Relaxed surfaces of TaW3B4 (Pmm2)

Miller indices refer to the conventional cell with roughly a = 3.2 Å, b = 3.1 Å, c = 8.5 Å. A slab's termination, or an adsorbate's site, needn't be the most stable one. Unless it was free, the lattice is the bulk crystal's, which may come from another functional.

A (001) slab (4 B, 1 Ta and 3 W atoms), relaxed in r2SCAN with the first 4 atoms held:
8
Lattice="3.0974 0 0 0 3.1943 0 0 0 22.3821" pbc="T T F"
B 0 0 6.385
W 1.549 1.597 6.893
Ta 0 0 8.716
B 1.549 1.597 9.478
B 0 1.597 10.529
W 1.549 0 11.193
W 0 1.597 13.014
B 1.549 0 13.459

A (001) slab with H2O added as an adsorbate (16 B, 2 H, 1 O, 4 Ta and 12 W atoms), relaxed in r2SCAN with the first 16 atoms held:
35
Lattice="0 6.3887 0 -6.1947 -3.1943 0 0 0 22.3821" pbc="T T F"
B -3.097 0 6.385
B 0 0 6.385
B -3.097 3.194 6.385
B 0 3.194 6.385
W -4.646 -1.597 6.893
W -4.646 1.597 6.893
W -1.549 1.597 6.893
W -1.549 4.792 6.893
Ta -3.097 0 8.716
Ta 0 0 8.716
Ta -3.097 3.194 8.716
Ta 0 3.194 8.716
B -4.646 -1.597 9.478
B -4.646 1.597 9.478
B -1.549 1.597 9.478
B -1.549 4.792 9.478
B -3.111 1.597 10.542
B 0 1.597 10.513
B -3.083 4.791 10.542
B 0 4.793 10.529
W -4.663 -0.016 11.188
W -1.531 0.016 11.202
W -4.663 3.21 11.202
W -1.531 3.178 11.188
W -3.107 1.595 13.005
W -3.088 4.789 13.004
W 0 4.787 12.999
W -6.194 -1.585 13.117
B -4.64 0.015 13.432
B -1.555 3.209 13.432
B -1.572 -0.018 13.463
B -4.621 3.177 13.462
O 0.001 1.59 15.424
H -5.413 -2.149 15.602
H -0.759 1.016 15.603

A (001) slab with H2O added as an adsorbate (16 B, 2 H, 1 O, 4 Ta and 12 W atoms), relaxed in r2SCAN with the first 16 atoms held:
35
Lattice="0 6.3887 0 -6.1947 -3.1943 0 0 0 22.3821" pbc="T T F"
B -4.646 0 6.408
B -1.549 0 6.408
B -4.646 3.194 6.408
B -1.549 3.194 6.408
W -3.097 -1.597 6.862
W -3.097 1.597 6.862
W 0 1.597 6.862
W 0 4.792 6.862
W -4.646 0 8.67
W -1.549 0 8.67
W -4.646 3.194 8.67
W -1.549 3.194 8.67
B -3.097 -1.597 9.395
B -3.097 1.597 9.395
B 0 1.597 9.395
B 0 4.792 9.395
B -1.549 1.597 10.435
B -4.639 -1.597 10.454
B -4.653 1.597 10.454
B -1.548 4.792 10.451
Ta -3.093 3.188 11.146
Ta -3.093 0.006 11.153
Ta -0.005 0.006 11.151
Ta -0.004 3.188 11.152
W -4.646 -1.599 12.963
W -4.644 1.598 12.96
W -1.549 4.79 12.971
W -1.55 1.599 13.098
B -6.179 0.017 13.473
B -3.114 -0.021 13.475
B -6.172 3.174 13.471
B -3.115 3.214 13.468
O -1.553 1.597 15.446
H -1.778 0.681 15.655
H -0.613 1.689 15.65

A (001) slab with NH3 added as an adsorbate (16 B, 3 H, 1 N, 4 Ta and 12 W atoms), relaxed in r2SCAN with the first 16 atoms held:
36
Lattice="0 6.3887 0 -6.1947 -3.1943 0 0 0 22.3821" pbc="T T F"
B -3.097 0 6.385
B 0 0 6.385
B -3.097 3.194 6.385
B 0 3.194 6.385
W -4.646 -1.597 6.893
W -4.646 1.597 6.893
W -1.549 1.597 6.893
W -1.549 4.792 6.893
Ta -3.097 0 8.716
Ta 0 0 8.716
Ta -3.097 3.194 8.716
Ta 0 3.194 8.716
B -4.646 -1.597 9.478
B -4.646 1.597 9.478
B -1.549 1.597 9.478
B -1.549 4.792 9.478
B -3.116 1.597 10.544
B 0 1.597 10.509
B -3.079 4.792 10.544
B 0 4.791 10.532
W -4.665 -0.019 11.196
W -1.53 0.02 11.195
W -4.664 3.214 11.195
W -1.53 3.176 11.196
W -3.11 1.598 12.999
W -3.085 4.792 12.999
W 0 4.792 12.992
W 0 1.589 13.151
B -1.563 -0.019 13.449
B -4.632 3.176 13.449
B -4.629 0.018 13.451
B -1.566 3.212 13.451
N 0 1.585 15.418
H -5.371 -1.126 15.755
H 0 0.636 15.77
H -0.824 2.068 15.755

A (001) slab with NH3 added as an adsorbate (16 B, 3 H, 1 N, 4 Ta and 12 W atoms), relaxed in r2SCAN with the first 16 atoms held:
36
Lattice="0 6.3887 0 -6.1947 -3.1943 0 0 0 22.3821" pbc="T T F"
B -4.646 0 6.408
B -1.549 0 6.408
B -4.646 3.194 6.408
B -1.549 3.194 6.408
W -3.097 -1.597 6.862
W -3.097 1.597 6.862
W 0 1.597 6.862
W 0 4.792 6.862
W -4.646 0 8.67
W -1.549 0 8.67
W -4.646 3.194 8.67
W -1.549 3.194 8.67
B -3.097 -1.597 9.395
B -3.097 1.597 9.395
B 0 1.597 9.395
B 0 4.792 9.395
B -4.646 -1.597 10.425
B -4.646 1.598 10.452
B -1.559 1.597 10.455
B -1.539 4.792 10.455
Ta -6.19 -3.186 11.152
Ta -6.189 -0.007 11.151
Ta -3.103 -0.007 11.151
Ta -3.103 3.202 11.152
W -4.646 1.597 12.963
W -1.545 1.599 12.957
W -1.552 4.793 12.957
W -4.646 -1.601 13.154
B -3.076 0.023 13.472
B -3.078 3.174 13.477
B -0.021 3.218 13.472
B -0.019 6.368 13.477
N -4.646 -1.609 15.442
H -5.469 -1.133 15.793
H -3.823 -1.133 15.793
H -4.646 3.827 15.785
